Relaxed structures from a DFT study of Mn on Sn's site in SnO2 (P42/mnm)

They can include metastable forms and reference structures, such as a clean host or a free molecule. Learned potentials proposed many of the starting structures, and made any amorphous part.

A periodic cell (MnO80Sn39, net moment 3 μB), relaxed in r2SCAN:
120
Lattice="9.5192 -4.7596 -6.4013 -4.7596 -9.5192 6.4013 -9.5192 4.7596 -6.4013" pbc="T T T"
O 0.882 -0.884 -11.322
Sn 0 0 -9.651
O 1.423 -3.281 -9.617
O -1.448 -1.444 -9.603
O -3.27 1.438 -9.614
O -3.834 -5.687 -7.996
O -0.939 -3.842 -7.999
O 3.822 -3.83 -8.008
Sn -2.386 -2.373 -8.003
Sn 2.361 -2.377 -8.005
O -3.841 -0.915 -7.999
O 0.914 -0.919 -8.02
O -5.686 0.942 -8.01
O -3.378 -8.139 -6.401
O -1.482 -6.252 -6.401
O 3.301 -6.213 -6.401
Sn -4.758 -4.754 -6.401
Sn -0.019 -4.772 -6.401
Sn 4.75 -4.747 -6.401
O -3.306 -3.297 -6.401
O 1.437 -3.303 -6.401
O 6.193 -3.284 -6.401
O -1.458 -1.454 -6.401
O -6.223 -1.446 -6.401
Sn -4.77 0.021 -6.401
Sn 0 0 -6.401
O -8.05 1.429 -6.401
O -3.291 1.458 -6.401
O -5.642 -8.634 -4.921
O -0.928 -8.611 -4.806
O 3.843 -8.596 -4.802
Sn -7.114 -7.158 -4.816
Sn -2.413 -7.181 -4.814
Sn 2.38 -7.139 -4.8
Sn 7.172 -7.098 -4.814
O -3.834 -5.687 -4.806
O 0.917 -5.683 -4.802
O 5.687 -5.668 -4.806
O -5.672 -3.826 -4.796
O -0.939 -3.842 -4.803
O 3.822 -3.83 -4.794
Sn -7.14 -2.38 -4.8
Sn -2.386 -2.373 -4.799
Sn 2.361 -2.377 -4.797
O -8.607 -0.933 -4.795
O -3.841 -0.915 -4.803
O 0.914 -0.919 -4.782
O -5.686 0.942 -4.793
Sn -7.165 2.399 -4.816
O -1.489 -10.957 -3.213
Sn 0.001 -9.527 -3.2
Sn 4.777 -9.512 -3.201
O -3.312 -8.075 -3.201
O 1.458 -8.067 -3.202
O 6.228 -8.045 -3.215
O -6.183 -6.238 -3.215
O -1.469 -6.233 -3.215
O 3.301 -6.211 -3.202
Sn -9.519 -4.767 -3.201
Sn -4.742 -4.752 -3.2
Sn -0.018 -4.766 -3.201
Sn 4.759 -4.752 -3.2
O -8.061 -3.308 -3.199
O -3.291 -3.285 -3.186
O 1.423 -3.281 -3.186
O -10.988 -1.474 -3.186
O -6.218 -1.452 -3.199
O -1.448 -1.444 -3.199
Sn -9.537 -0.007 -3.2
Sn -4.761 0.008 -3.201
Sn 0 0 -3.151
O -3.271 1.439 -3.188
Sn 2.406 -11.918 -1.585
O 0.927 -10.461 -1.608
O -5.673 -8.6 -1.619
O -0.919 -8.604 -1.598
O 3.847 -8.586 -1.605
Sn -7.12 -7.142 -1.604
Sn -2.374 -7.146 -1.602
Sn 2.38 -7.139 -1.601
O -8.582 -5.689 -1.607
O -3.821 -5.677 -1.598
O 0.912 -5.692 -1.605
O -10.447 -3.851 -1.595
O -5.676 -3.836 -1.599
O -0.926 -3.832 -1.595
Sn -11.932 -2.421 -1.587
Sn -7.14 -2.38 -1.601
Sn 2.354 -2.36 -1.585
Sn -2.347 -2.338 -1.587
O -8.603 -0.923 -1.599
O -3.832 -0.908 -1.595
O 0.882 -0.885 -1.48
O -1.469 -10.977 0
O 3.29 -10.948 0
Sn 0.01 -9.54 0
O -3.302 -8.065 0
O 1.463 -8.073 0
O -10.953 -6.234 0
O -6.197 -6.215 0
O -1.454 -6.221 0
Sn -9.509 -4.772 0
Sn -0.001 -4.765 0
Sn -4.74 -4.747 0
O -8.061 -3.306 0
O -3.278 -3.266 0
O -1.382 -1.38 0
Mn 0 0 0
O 0.926 -10.461 1.609
O -5.674 -8.6 1.619
O -0.919 -8.604 1.598
Sn -7.12 -7.142 1.604
Sn -2.374 -7.146 1.602
O -8.582 -5.689 1.607
O -3.821 -5.677 1.598
O -0.926 -3.832 1.595
O -1.49 -10.957 3.213
O -3.312 -8.075 3.202
O -6.183 -6.238 3.216
O -5.642 -8.634 4.921

A periodic cell (MnO80Sn39, charge -1, net moment 4 μB), relaxed in r2SCAN:
120
Lattice="9.5192 -4.7596 -6.4013 -4.7596 -9.5192 6.4013 -9.5192 4.7596 -6.4013" pbc="T T T"
O 0.942 -0.946 -11.187
O 1.463 -3.328 -9.584
O -1.467 -1.445 -9.598
Sn 0.02 -0.02 -9.648
O -3.279 1.44 -9.617
O -3.833 -5.673 -8.008
O -0.929 -3.832 -8
O 3.825 -3.838 -7.994
Sn -2.388 -2.372 -8.007
Sn 2.372 -2.381 -7.993
O -3.851 -0.916 -7.999
O 0.924 -0.927 -7.999
O -5.699 0.947 -8.009
O -3.312 -8.076 -6.402
O -1.45 -6.219 -6.4
O 3.302 -6.214 -6.401
Sn -4.758 -4.761 -6.405
Sn -0.01 -4.761 -6.398
Sn 4.759 -4.751 -6.398
O -3.307 -3.297 -6.402
O 1.444 -3.3 -6.389
O 6.195 -3.286 -6.407
O -1.463 -1.453 -6.402
O -6.224 -1.447 -6.403
Sn -4.777 0.023 -6.405
Sn 0 0 -6.401
O -8.053 1.432 -6.395
O -3.299 1.458 -6.413
O -5.634 -8.641 -4.895
O -0.914 -8.604 -4.796
O 3.836 -8.592 -4.807
Sn -7.096 -7.178 -4.825
Sn -2.4 -7.17 -4.82
Sn 2.379 -7.138 -4.801
Sn 7.16 -7.11 -4.819
O -3.828 -5.672 -4.804
O 0.929 -5.674 -4.795
O 5.669 -5.675 -4.797
O -5.674 -3.826 -4.8
O -0.932 -3.833 -4.799
O 3.818 -3.828 -4.795
Sn -7.138 -2.379 -4.8
Sn -2.388 -2.372 -4.797
Sn 2.36 -2.37 -4.786
O -8.604 -0.936 -4.797
O -3.847 -0.915 -4.807
O 0.909 -0.913 -4.779
O -5.699 0.93 -4.799
Sn -7.161 2.395 -4.789
O -1.436 -10.992 -3.182
Sn 0.007 -9.531 -3.198
Sn 4.767 -9.511 -3.206
O -3.305 -8.062 -3.196
O 1.458 -8.066 -3.201
O 6.218 -8.05 -3.215
O -6.188 -6.237 -3.22
O -1.459 -6.228 -3.214
O 3.298 -6.211 -3.2
Sn -9.509 -4.773 -3.202
Sn -4.746 -4.756 -3.203
Sn -0.014 -4.763 -3.198
Sn 4.749 -4.746 -3.198
O -8.058 -3.308 -3.201
O -3.301 -3.29 -3.187
O 1.428 -3.282 -3.181
O -10.978 -1.469 -3.185
O -6.219 -1.453 -3.2
O -1.455 -1.457 -3.205
Sn -9.527 -0.007 -3.194
Sn -4.767 0.012 -3.202
O -3.324 1.474 -3.218
Sn 2.401 -11.914 -1.612
O 0.938 -10.448 -1.601
O -5.67 -8.605 -1.621
O -0.913 -8.603 -1.594
O 3.844 -8.582 -1.603
Sn -7.12 -7.149 -1.614
Sn -2.372 -7.146 -1.604
Sn 2.378 -7.139 -1.6
O -8.578 -5.691 -1.605
O -3.828 -5.685 -1.602
O 0.914 -5.693 -1.6
O -10.429 -3.844 -1.604
O -5.689 -3.845 -1.605
O -0.933 -3.846 -1.597
Sn -11.92 -2.408 -1.581
Sn -7.139 -2.38 -1.6
Sn -2.36 -2.349 -1.581
Sn 2.335 -2.341 -1.576
O -8.596 -0.926 -1.593
O -3.847 -0.914 -1.604
O 0.873 -0.877 -1.506
O -1.461 -10.977 0.012
O 3.292 -10.951 -0.006
Sn 0.017 -9.541 0.005
O -3.298 -8.066 0.001
O 1.464 -8.071 0.002
O -10.955 -6.233 0.006
O -6.204 -6.218 -0.011
O -1.454 -6.221 0.002
Sn -9.519 -4.767 -0.002
Sn -4.75 -4.758 -0.003
Sn -0.003 -4.758 0.004
O -8.062 -3.305 0
O -3.31 -3.3 0
O -1.449 -1.443 0.001
Mn 0 0 0
O 0.938 -10.466 1.608
O -5.684 -8.592 1.599
O -0.91 -8.602 1.599
Sn -7.132 -7.137 1.592
Sn -2.372 -7.146 1.606
O -8.585 -5.681 1.593
O -3.831 -5.687 1.599
O -0.928 -3.845 1.607
O -1.481 -10.959 3.217
Sn -4.78 -9.499 3.247
O -3.293 -8.073 3.197
O -6.223 -6.19 3.184
O -5.702 -8.573 4.786
